Relaxed structures: Pm-3m SrMg(110) on Fm-3m SrF2(111)

6 cells of SrMg(110) on 10 of SrF2(111), with [1-11] along [1-21]; the film is strained by −0.3% and −2.3% in the plane and +0.2% along its normal. The learned potential PET-MAD placed the film on the substrate, for up to three pairs of terminations. DFT then relaxed up to 6 Å on each side of the interface, with the rest of the substrate held and the rest of the film rigid, and the same atoms of each slab alone.

The interface (120 F, 24 Mg and 84 Sr atoms), relaxed in r2SCAN+rVV10:
228
Lattice="0 7.0715 0 -20.4137 0 0 0 0 43.2" pbc="T T F"
F -20.409 0.002 6.602
F -16.327 0.002 6.602
F -12.244 0.002 6.602
F -8.161 0.002 6.602
F -4.078 0.002 6.602
F -18.368 3.538 6.602
F -14.285 3.538 6.602
F -10.203 3.538 6.602
F -6.12 3.538 6.602
F -2.037 3.538 6.602
Sr -18.37 1.178 7.417
Sr -14.288 1.178 7.417
Sr -10.205 1.178 7.417
Sr -6.122 1.178 7.417
Sr -2.039 1.178 7.417
Sr -16.329 4.714 7.417
Sr -12.246 4.714 7.417
Sr -8.164 4.714 7.417
Sr -4.081 4.714 7.417
Sr 0.002 4.714 7.417
F -20.41 2.357 8.256
F -16.327 2.357 8.256
F -12.244 2.357 8.256
F -8.162 2.357 8.256
F -4.079 2.357 8.256
F -18.368 5.893 8.256
F -14.286 5.893 8.256
F -10.203 5.893 8.256
F -6.12 5.893 8.256
F -2.038 5.893 8.256
F -18.371 1.18 9.894
F -14.288 1.18 9.894
F -10.206 1.18 9.894
F -6.123 1.18 9.894
F -2.04 1.18 9.894
F -16.33 4.716 9.894
F -12.247 4.716 9.894
F -8.164 4.716 9.894
F -4.081 4.716 9.894
F 0.001 4.716 9.894
Sr -16.333 2.357 10.733
Sr -12.25 2.357 10.733
Sr -8.168 2.357 10.733
Sr -4.085 2.357 10.733
Sr -0.002 2.357 10.733
Sr -18.374 5.893 10.733
Sr -14.292 5.893 10.733
Sr -10.209 5.893 10.733
Sr -6.126 5.893 10.733
Sr -2.043 5.893 10.733
F -16.331 0 11.57
F -12.248 0 11.57
F -8.165 0 11.57
F -4.083 0 11.57
F 0 0 11.57
F -18.372 3.536 11.57
F -14.29 3.536 11.57
F -10.207 3.536 11.57
F -6.124 3.536 11.57
F -2.041 3.536 11.57
F -16.331 2.357 13.237
F -12.248 2.357 13.237
F -8.165 2.357 13.237
F -4.083 2.357 13.237
F 0 2.357 13.237
F -18.372 5.893 13.237
F -14.29 5.893 13.237
F -10.207 5.893 13.237
F -6.124 5.893 13.237
F -2.041 5.893 13.237
Sr -16.331 0 14.07
Sr -12.248 0 14.07
Sr -8.165 0 14.07
Sr -4.083 0 14.07
Sr 0 0 14.07
Sr -18.372 3.536 14.07
Sr -14.29 3.536 14.07
Sr -10.207 3.536 14.07
Sr -6.124 3.536 14.07
Sr -2.041 3.536 14.07
F -18.372 1.179 14.903
F -14.29 1.179 14.903
F -10.207 1.179 14.903
F -6.124 1.179 14.903
F -2.041 1.179 14.903
F -16.331 4.714 14.903
F -12.248 4.714 14.903
F -8.165 4.714 14.903
F -4.083 4.714 14.903
F 0 4.714 14.903
F -16.331 0 16.57
F -12.248 0 16.57
F -8.165 0 16.57
F -4.083 0 16.57
F 0 0 16.57
F -18.372 3.536 16.57
F -14.29 3.536 16.57
F -10.207 3.536 16.57
F -6.124 3.536 16.57
F -2.041 3.536 16.57
Sr -18.372 1.179 17.404
Sr -14.29 1.179 17.404
Sr -10.207 1.179 17.404
Sr -6.124 1.179 17.404
Sr -2.041 1.179 17.404
Sr -16.331 4.714 17.404
Sr -12.248 4.714 17.404
Sr -8.165 4.714 17.404
Sr -4.083 4.714 17.404
Sr 0 4.714 17.404
F -16.331 2.357 18.237
F -12.248 2.357 18.237
F -8.165 2.357 18.237
F -4.083 2.357 18.237
F 0 2.357 18.237
F -18.372 5.893 18.237
F -14.29 5.893 18.237
F -10.207 5.893 18.237
F -6.124 5.893 18.237
F -2.041 5.893 18.237
F -18.372 1.179 19.904
F -14.29 1.179 19.904
F -10.207 1.179 19.904
F -6.124 1.179 19.904
F -2.041 1.179 19.904
F -16.331 4.714 19.904
F -12.248 4.714 19.904
F -8.165 4.714 19.904
F -4.083 4.714 19.904
F 0 4.714 19.904
Sr -8.198 2.349 20.736
Sr -4.064 2.35 20.71
Sr -12.23 2.365 20.746
Sr -0.005 2.38 20.734
Sr -14.302 5.896 20.73
Sr -6.126 5.9 20.703
Sr -2.044 5.905 20.727
Sr -16.336 2.349 20.756
Sr -18.37 5.899 20.756
Sr -10.197 5.862 20.753
F -6.141 3.505 21.484
F -8.189 0.003 21.576
F 0 0.035 21.565
F -18.376 3.517 21.579
F -14.25 3.545 21.573
F -10.222 3.531 21.614
F -2.049 3.588 21.558
F -16.324 7.067 21.602
F -12.233 7.062 21.585
F -4.094 7.051 21.551
F -4.007 2.335 23.139
F -6.188 5.833 23.138
F -8.28 2.347 23.25
F -16.217 2.399 23.231
F -0.142 2.488 23.239
F -18.382 5.802 23.223
F -14.314 5.901 23.246
F -2.019 5.994 23.229
F -12.181 2.343 23.296
F -10.159 5.795 23.292
Sr -6.089 3.47 23.877
Sr -0.025 0.14 24.015
Sr -14.285 3.543 24.046
Sr -12.225 7.039 24.018
Sr -4.137 7.035 24.042
Sr -16.354 0 24.128
Sr -18.421 3.532 24.071
Sr -2.09 3.65 24.074
Sr -8.103 7.037 24.061
F -18.372 1.198 24.161
Sr -10.188 3.488 24.278
F -6.112 1.193 24.55
F -4.172 4.679 24.637
F -12.316 4.763 24.93
F -14.174 1.198 25.02
F -0.015 4.952 25.049
F -10.193 0.873 25.132
F -2.319 1.35 25.116
F -16.391 4.628 25.071
F -7.946 4.649 25.085
Mg -12.752 4.81 27.072
Sr -13.835 1.35 27.446
Sr -7.104 4.364 27.41
Sr -0.055 5.56 27.412
Sr -9.986 0.116 27.547
Sr -2.985 1.762 27.463
Sr -16.489 4.386 27.533
Mg -17.345 0.716 27.901
Mg -6.474 0.748 27.924
Mg -19.966 2.097 27.879
Mg -3.659 5.354 27.904
Mg -10.334 3.409 28.134
Mg -5.06 3.369 30.246
Mg -1.109 0.628 30.343
Mg -11.815 1.416 30.514
Mg -14.803 3.133 30.519
Mg -8.176 5.659 30.48
Mg -18.67 5.961 30.462
Sr -8.33 2.122 30.739
Sr -1.563 4.183 30.69
Sr -11.688 4.925 30.704
Sr -15.204 6.737 30.737
Sr -18.3 2.413 30.842
Sr -4.751 6.896 30.794
Sr -13.373 2.152 33.66
Sr -3.167 2.152 33.66
Sr -16.776 4.509 33.66
Sr -6.569 4.509 33.66
Sr -20.178 6.866 33.66
Sr -9.971 6.866 33.66
Mg -16.768 0.979 33.763
Mg -6.561 0.979 33.763
Mg -20.17 3.336 33.763
Mg -9.963 3.336 33.763
Mg -13.366 5.693 33.763
Mg -3.159 5.693 33.763
Mg -11.677 0.974 36.441
Mg -1.47 0.974 36.441
Mg -15.079 3.331 36.441
Mg -4.872 3.331 36.441
Mg -18.481 5.688 36.441
Mg -8.274 5.688 36.441
Sr -18.482 2.151 36.677
Sr -8.275 2.151 36.677
Sr -11.678 4.508 36.677
Sr -1.471 4.508 36.677
Sr -15.08 6.866 36.677
Sr -4.873 6.866 36.677

The strained slab of Pm-3m SrMg(110) alone (24 Mg and 24 Sr atoms), relaxed in r2SCAN+rVV10:
48
Lattice="0 7.0715 0 -20.4137 0 0 0 0 22.4" pbc="T T F"
Sr -13.901 1.461 6.53
Sr -7.097 3.819 6.53
Sr -0.294 6.179 6.53
Sr -3.288 2.01 6.823
Sr -16.895 4.369 6.819
Sr -10.091 6.723 6.821
Mg -6.554 0.244 7.14
Mg -17.488 0.796 7.125
Mg -20.163 2.604 7.138
Mg -10.682 3.15 7.126
Mg -13.356 4.958 7.138
Mg -3.881 5.508 7.125
Mg -1.21 0.804 9.576
Mg -11.976 1.193 9.591
Mg -14.821 3.16 9.574
Mg -5.172 3.553 9.592
Mg -8.016 5.519 9.576
Mg -18.782 5.91 9.589
Sr -8.434 1.992 9.838
Sr -1.629 4.348 9.837
Sr -15.238 6.704 9.838
Sr -18.363 2.355 10.051
Sr -11.559 4.71 10.051
Sr -4.753 7.07 10.052
Sr -13.387 2.192 12.827
Sr -3.18 2.192 12.827
Sr -16.79 4.549 12.827
Sr -6.583 4.549 12.827
Sr -20.192 6.906 12.827
Sr -9.985 6.906 12.827
Mg -16.782 1.019 12.931
Mg -6.575 1.019 12.931
Mg -20.184 3.376 12.931
Mg -9.977 3.376 12.931
Mg -13.38 5.734 12.931
Mg -3.173 5.734 12.931
Mg -11.691 1.014 15.608
Mg -1.484 1.014 15.608
Mg -15.093 3.371 15.608
Mg -4.886 3.371 15.608
Mg -18.495 5.728 15.608
Mg -8.288 5.728 15.608
Sr -18.496 2.192 15.844
Sr -8.289 2.192 15.844
Sr -11.691 4.549 15.844
Sr -1.485 4.549 15.844
Sr -15.094 6.906 15.844
Sr -4.887 6.906 15.844
